Relaxed structures: amorphous Al73Na27 oxide

A learned potential made each cell by melting and quenching, and DFT then relaxed it at 0 K.

A cell of the glass, with its volume free (Al32Na12O54), relaxed in r2SCAN+rVV10:
98
Lattice="10.6134 0 0 0 10.6134 0 0 0 10.6134" pbc="T T T"
Al 9.52 2.69 0.139
Al 10.606 5.478 0.129
O 0.564 2.232 0.528
O 3.201 7.089 0.629
Al 1.892 3.484 0.7
O 5.909 6.807 0.89
Al 1.722 8.381 0.895
O 10.53 8.857 0.917
O 9.492 6.593 1.096
Na 6.709 0.792 1.225
Al 3.861 10.521 1.175
O 5.013 9.131 1.297
Al 7.677 6.878 1.438
O 8.39 2.77 1.541
Al 6.983 3.808 1.502
O 0.703 4.669 1.576
O 2.359 9.826 1.625
Al 4.531 7.444 1.76
Na 0.066 0.391 1.974
O 3.09 3.67 2.039
O 4.494 1.146 2.135
O 7.596 5.281 2.271
O 1.335 7.287 2.3
Al 10.149 7.735 2.463
O 8.062 8.071 2.705
O 8.314 0.498 2.905
Al 4.272 2.687 2.875
O 6.187 3.023 2.881
Al 1.19 5.642 2.93
Al 7.897 2.157 3.404
O 4.553 6.93 3.383
O 10.185 6.126 3.634
O 10.256 9.079 3.619
Al 8.582 9.539 3.63
Al 8.734 5.152 3.666
Na 1.801 9.54 3.674
O 9.14 3.449 4.016
Na 5.639 4.872 4.207
O 2.229 5.4 4.397
O 3.902 3.057 4.59
Na 6.52 7.633 4.552
Al 3.494 6.738 4.748
O 7.673 5.691 4.938
O 7.504 1.847 5.128
O 2.582 8.106 5.126
Al 2.49 3.829 5.279
O 7.953 9.522 5.282
O 1.86 0.161 5.482
Na 0.558 6.956 5.51
Al 9.715 2.913 5.616
O 0.955 2.967 5.58
Al 8.203 0.512 6.004
O 4.639 6.245 5.966
Na 5.385 2.114 6.097
O 9.876 1.214 6.193
Al 2.246 9.31 6.322
Al 1.071 1.333 6.422
Al 7.617 5.037 6.521
O 8.942 3.848 6.908
O 6.153 4.225 6.935
O 2.997 4.258 6.979
Na 9.084 8.376 7.067
O 0.818 8.573 7.105
Al 4.623 5.006 7.165
O 0.454 5.439 7.35
Na 5.814 9.488 7.449
O 3.571 9.656 7.412
O 7.454 0.377 7.543
O 8.227 6.135 7.761
O 1.79 1.456 8.018
Al 1.891 4.984 8.191
Al 9.58 5.058 8.16
Na 7.212 2.562 8.311
O 4.807 2.316 8.374
O 2.593 6.632 8.395
Al 1.153 7.671 8.515
Al 3.271 1.613 8.932
O 4.615 5.2 9.003
Al 8.109 0.032 9.133
Al 3.496 9.353 9.081
O 9.358 9.421 9.067
O 4.827 8.131 9.32
Na 6.866 5.765 9.508
O 10.513 6.89 9.49
Na 0.449 0.343 9.567
O 8.813 1.513 9.71
Al 4.765 3.507 9.692
Al 3.834 6.664 9.656
O 1.929 8.774 9.697
O 9.448 4.35 9.85
O 1.488 4.713 9.885
O 3.685 0.209 9.999
O 6.68 10.153 10.001
O 3.204 2.874 10.189
Al 9.469 8.159 10.284
O 7.747 7.779 10.454
O 6.222 3.733 10.583
Al 6.134 8.599 10.551

A cell of the glass, with its volume free (Al32Na12O54), relaxed in r2SCAN+rVV10:
98
Lattice="10.7306 0 0 0 10.7306 0 0 0 10.7306" pbc="T T T"
O 4.779 7.226 0.049
Na 2.066 7.357 0.038
O 0.807 0.68 0.171
Al 1.724 2.15 0.3
Al 8.577 6.375 0.372
O 7.399 9.174 0.621
O 7.058 5.648 0.718
Al 5.785 6.679 1.31
O 2.302 5.591 1.377
Na 5.152 9.661 1.421
Na 4.02 3.999 1.532
Al 1.043 4.409 1.536
O 4.889 1.943 1.751
O 9.038 7.258 1.828
Na 8.228 3.685 1.934
Na 9.992 0.431 1.968
O 1.879 2.809 1.971
Al 7.92 8.62 2.169
O 3.25 8.383 2.335
O 10.396 4.931 2.425
Al 3.125 6.619 2.534
O 4.789 5.91 2.59
O 6.489 7.68 2.712
O 1.428 0.062 2.874
Al 10.218 6.578 2.941
O 0.792 7.742 2.877
Al 1.88 9.138 3.162
O 8.701 9.744 3.181
Al 1.937 1.645 3.267
O 6.066 0.044 3.362
Al 5.155 1.546 3.429
O 8.887 1.677 3.668
O 7.192 4.927 3.69
Al 6.153 6.312 3.878
Al 7.734 0.294 3.972
O 2.432 6.109 4.074
O 3.471 1.744 4.189
O 1.038 2.585 4.521
O 6.153 2.411 4.581
O 10.169 6.768 4.751
Al 10.002 2.226 4.929
Al 7.263 3.677 4.86
Al 1.228 7.252 4.859
O 1.795 8.911 4.923
Na 5.786 9.164 4.988
Na 10.143 9.843 5.041
O 4.938 6.297 5.297
O 7.254 7.098 5.435
Al 2.573 2.62 5.521
Al 3.295 5.673 5.529
O 8.956 3.517 5.59
O 7.682 10.387 5.588
Al 8.945 7.191 5.98
O 10.355 1.033 6.108
O 3.366 4.049 6.067
O 1.984 6.576 6.401
O 6.781 4.431 6.501
Al 6.213 6.139 6.554
Na 2.961 9.92 6.63
Na 5.335 2.32 6.809
O 9.672 8.516 6.806
O 2.359 1.728 6.971
O 5.212 10.679 7.044
Al 7.023 0.02 7.109
Al 8.463 4.248 7.103
O 8.877 5.965 7.285
Al 0.774 1.139 7.368
O 7.416 1.537 7.796
O 1.096 10.264 8.006
Al 1.579 6.243 8.052
O 5.679 6.475 8.121
Al 10.593 9.073 8.146
O 0.372 4.958 8.23
Na 2.808 3.608 8.47
O 6.921 9.548 8.5
O 3.894 8.726 8.596
O 0.04 2.078 8.699
O 8.593 3.69 8.74
Al 5.161 9.928 8.661
Al 9.792 6.346 8.798
O 0.491 7.494 8.774
O 3.001 6.008 8.965
Al 4.375 7.111 9.081
Al 7.64 2.243 9.347
Al 10.335 3.789 9.383
O 9.569 9.933 9.361
Na 6.402 4.875 9.48
O 8.591 7.417 9.64
Na 2.591 10.437 9.716
Al 10.152 0.825 9.846
Al 8.034 9.086 9.758
O 6.097 2.744 9.987
O 4.876 0.083 10.133
O 3.249 2.28 10.253
O 9.719 5.337 10.298
O 8.782 1.644 10.546
Al 4.871 1.728 10.728
O 0.736 3.575 10.713

A cell of the glass, with its volume free (Al32Na12O54), relaxed in r2SCAN+rVV10:
98
Lattice="10.6487 0 0 0 10.6487 0 0 0 10.6487" pbc="T T T"
O 5.055 4.423 0.125
O 6.877 0.673 0.245
Na 0.641 9.268 0.2
Na 4.862 10.384 0.39
O 1.369 1.435 0.47
Al 3.875 7.66 0.727
Al 10.288 2.001 0.811
O 10.006 3.707 0.835
O 3.075 6.12 0.89
Al 10.322 5.373 1.119
O 2.77 8.955 1.127
O 8.921 9.068 1.091
Na 6.142 2.846 1.334
Na 6.558 5.839 1.342
O 2.605 3.706 1.383
Al 7.877 10.468 1.388
O 8.931 6.245 1.644
O 5.24 7.782 1.779
O 9.155 0.99 1.886
Al 2.129 2.2 2.159
Al 2.516 5.235 2.287
Al 9.009 7.842 2.306
O 3.367 0.814 2.355
O 0.807 5.552 2.525
Al 2.615 9.885 2.551
O 6.738 10.065 2.649
O 0.488 2.15 2.791
O 0.912 10.115 3.004
Al 6.127 8.508 3.063
Al 10.3 0.668 3.211
Na 9.285 3.499 3.31
O 7.142 4.569 3.276
O 7.591 7.552 3.334
O 5.64 2.178 3.438
O 10.368 7.931 3.434
O 3.269 5.351 3.793
Al 4.138 1.472 3.85
O 2.885 2.704 3.926
Al 0.251 6.331 4.025
Al 7.866 5.945 4.084
O 2.888 9.163 4.148
Al 1.071 8.806 4.317
Al 6.372 3.448 4.363
Na 7.164 0.578 4.498
O 9.505 5.471 4.535
O 9.493 0.342 4.68
O 5.383 8.518 4.691
Al 3.446 4.069 4.925
Na 3.672 7.077 4.892
O 1.434 7.131 5.071
O 4.024 0.666 5.376
O 7.519 2.634 5.379
O 5.178 4.276 5.401
O 6.995 6.326 5.545
Al 4.218 9.6 5.664
Na 1.769 1.725 6.024
O 0.468 9.233 5.977
Al 9.496 9.895 6.021
Al 6.488 8.031 6.052
O 7.96 9.037 6.135
O 2.627 3.85 6.442
Na 9.654 5.036 6.691
Al 6.006 5.314 6.734
Al 1.366 7.891 6.818
O 3.105 8.71 6.842
O 5.668 9.756 6.854
Al 7.814 2.794 7.066
O 5.593 7.053 7.297
O 9.505 2.814 7.506
O 7.339 4.43 7.548
O 0.509 6.489 7.462
Na 4.788 1.194 7.638
Al 7.321 10.092 7.649
O 9.195 10.601 7.598
O 7.094 1.335 8.029
Al 3.232 4.126 8.021
O 4.933 4.553 8.037
O 1.126 1.217 8.202
Al 10.073 1.347 8.257
Al 3.232 9.033 8.652
Al 5.991 7.599 8.948
O 1.676 8.215 8.864
O 7.15 8.911 8.929
O 2.508 5.293 9.142
Al 1.205 6.48 9.06
O 3.386 0.039 9.219
O 3.157 2.894 9.332
Na 9.207 4.305 9.39
Al 6.176 4.569 9.394
Al 2.25 1.376 9.513
Al 7.631 1.685 9.737
O 6.768 6.229 9.69
O 4.408 8.096 9.681
O 9.424 1.467 9.92
O 7.284 3.333 9.985
Na 8.669 7.524 9.996
O 0.033 6.201 10.28
Al 3.349 4.455 10.571

A cell of the glass, with its volume free (Al34Na12O57), relaxed in r2SCAN+rVV10:
103
Lattice="10.8696 0 0 0 10.8696 0 0 0 10.8696" pbc="T T T"
Al 7.251 9.855 0.098
Na 9.31 6.184 0.225
O 2.106 8.35 0.26
O 4.39 6.669 0.41
O 9.38 1.399 0.75
Na 4.373 9.708 0.744
O 10.403 9.511 0.8
Al 6.657 4.683 0.925
O 1.864 0.251 0.973
Al 9.611 3.236 0.983
O 1.643 5.431 1.042
Al 2.732 6.83 0.971
O 4.516 1.256 1.06
Al 2.831 1.692 1.149
Al 1.22 9.573 1.296
O 8.301 4.361 1.378
Al 9.385 10.708 1.709
O 7.812 9.834 1.781
O 10.729 3.616 2.298
O 5.52 8.335 2.323
O 5.763 5.169 2.358
Al 4.839 6.777 2.537
Al 0.811 5.029 2.612
O 2.581 2.362 2.719
O 3.071 6.919 2.687
Na 0.564 1.651 2.873
O 1.202 9.059 2.898
O 10.674 6.375 3.151
Al 6.819 9.101 3.172
O 9.963 0.159 3.282
Na 5.023 1.365 3.395
Na 8.424 5.674 3.393
Al 0.48 7.842 3.855
O 1.935 4.809 4.038
Al 5.473 4.638 4.11
O 7.658 7.856 4.089
Al 2.672 3.195 4.202
Na 2.954 9.239 4.233
O 6.184 10.344 4.191
O 4.707 6.216 4.361
O 4.364 3.4 4.535
Al 2.919 6.239 4.671
Al 10.573 10.481 4.795
O 6.999 4.608 4.91
O 10.186 8.732 4.917
O 3.803 0.394 5.029
O 1.686 7.408 5.023
O 1.499 2.378 5.393
Na 10.729 5.467 5.419
Al 8.564 8.338 5.488
O 1.287 10.438 5.466
Al 5.158 10.281 5.586
Al 2.375 0.819 5.9
O 9.938 0.872 5.944
O 7.186 1.836 5.937
O 9.484 3.626 5.899
Al 7.732 3.534 6.048
Na 6.412 6.597 5.991
O 4.577 8.682 6.121
Al 10.724 2.445 6.287
O 8.042 9.759 6.316
Al 8.306 0.558 6.508
O 3.186 5.999 6.564
O 8.546 7.068 6.673
Na 0.843 8.661 6.813
O 5.51 0.166 7.18
Al 4.044 7.485 7.256
O 0.257 6.276 7.429
O 2.736 1.098 7.575
Al 6.365 1.78 7.621
O 6.78 3.601 7.688
Al 1.91 6.123 7.857
O 0.072 2.659 8.009
Al 9.516 6.591 8.029
Na 6.822 9.039 8.079
O 7.924 1.04 8.188
O 2.558 7.775 8.25
Al 4.133 0.383 8.297
O 5.34 7.022 8.312
Na 3.327 3.284 8.358
O 8.884 5.048 8.636
O 5.043 1.797 8.937
Al 9.936 3.664 8.97
O 0.703 9.716 9.103
O 2.158 5.039 9.155
Al 7.31 4.252 9.283
Na 1.241 1.112 9.372
O 9.617 7.628 9.431
O 3.661 10.049 9.421
Al 2.27 9.027 9.453
O 8.525 2.924 9.8
Al 8.37 1.142 9.949
Al 10.123 9.194 9.92
O 8.692 10.207 9.946
Al 5.637 7.039 10.044
O 6.882 5.765 10.349
O 6.266 8.644 10.337
O 10.698 3.965 10.531
O 6.116 3.473 10.649
Al 1.585 4.247 10.575
O 6.803 0.689 10.707
Al 5.495 1.847 10.66
O 2.427 2.745 10.678

A cell of the glass, with its volume free (Al32Na12O54), relaxed in r2SCAN+rVV10:
98
Lattice="10.5486 0 0 0 10.5486 0 0 0 10.5486" pbc="T T T"
O 7.606 7.755 0.098
Al 2.545 9.472 0.093
O 4.292 9.554 0.136
Al 1.914 6.5 0.225
Na 10.153 4.187 0.416
O 0.186 6.612 0.516
Al 0.365 1.286 0.692
O 9.377 0.47 0.93
Na 4.681 6.675 0.984
O 1.81 0.227 1.084
O 2.696 5.173 1.082
O 2.39 8.02 1.19
Al 5.6 10.198 1.214
O 6.339 1.279 1.581
O 8.364 3.044 1.816
Al 7.383 7.732 1.795
Al 8.132 1.289 1.95
O 0.615 2.47 1.933
O 3.448 2.217 2.064
O 5.113 3.987 2.113
Al 10.208 6.754 2.136
Al 3.298 4.021 2.21
O 6.505 6.356 2.335
O 6.323 9.031 2.385
Al 5.213 2.189 2.575
O 8.978 7.854 2.605
Al 2.696 0.597 2.682
O 4.351 10.46 2.728
O 10.056 5.148 2.835
Na 10.116 9.875 2.855
Al 2.372 8.15 2.964
Al 8.85 3.877 3.242
Al 6.075 4.965 3.267
O 1.066 7.011 3.347
O 8.386 0.57 3.512
O 1.812 9.686 3.514
Al 1.034 2.632 3.567
O 2.125 4.118 3.602
O 3.873 7.868 3.777
Al 5.222 9.208 3.839
Al 0.928 5.357 3.933
O 5.816 2.399 4.139
O 7.594 4.657 4.121
O 2.029 1.388 4.211
O 10.066 3.113 4.383
O 4.87 5.286 4.497
Na 7.786 6.975 4.591
Al 8.71 0.245 5.171
Al 4.475 6.835 5.156
O 5.846 7.927 5.212
O 5.599 10.319 5.221
Al 1.615 10.41 5.261
Na 10.541 8.006 5.367
O 10.409 10.517 5.407
Al 5.97 1.465 5.58
O 0.586 5.253 5.617
Na 3.4 4.169 5.926
O 8.119 9.219 5.892
Al 10.136 3.879 5.971
O 7.793 1.554 6.061
Na 6.336 4.276 6.05
O 1.853 8.784 6.174
Al 6.298 9.122 6.49
O 4.956 2.417 6.636
O 2.563 0.528 6.731
O 3.787 6.408 6.699
O 8.602 4.253 6.828
O 10.349 2.495 7.098
Al 8.53 2.5 7.369
Na 1.374 6.494 7.377
O 9.6 7.063 7.355
Al 3.583 1.794 7.506
Al 8.611 8.487 7.464
Al 2.625 9.475 7.58
O 6.323 10.424 7.735
O 2.517 3.15 7.847
O 6.992 7.846 7.775
Na 0.279 0.379 7.99
O 4.251 8.818 7.987
Al 9.205 5.493 8.094
Al 4.043 7.003 8.339
Al 0.886 3.172 8.401
O 8.99 9.809 8.523
O 0.148 4.732 8.593
O 7.989 1.987 8.899
Al 7.612 0.271 8.952
O 4.056 0.984 8.959
O 1.74 9.546 9.107
Al 5.073 10.115 9.073
O 7.917 5.424 9.216
O 2.554 6.82 9.223
Al 6.927 6.871 9.311
O 5.267 6.431 9.404
O 0.675 2.122 9.758
O 6.523 10.272 10.194
Na 2.974 2.309 10.308
Na 7.054 3.574 10.405
Na 9.663 8.738 10.371
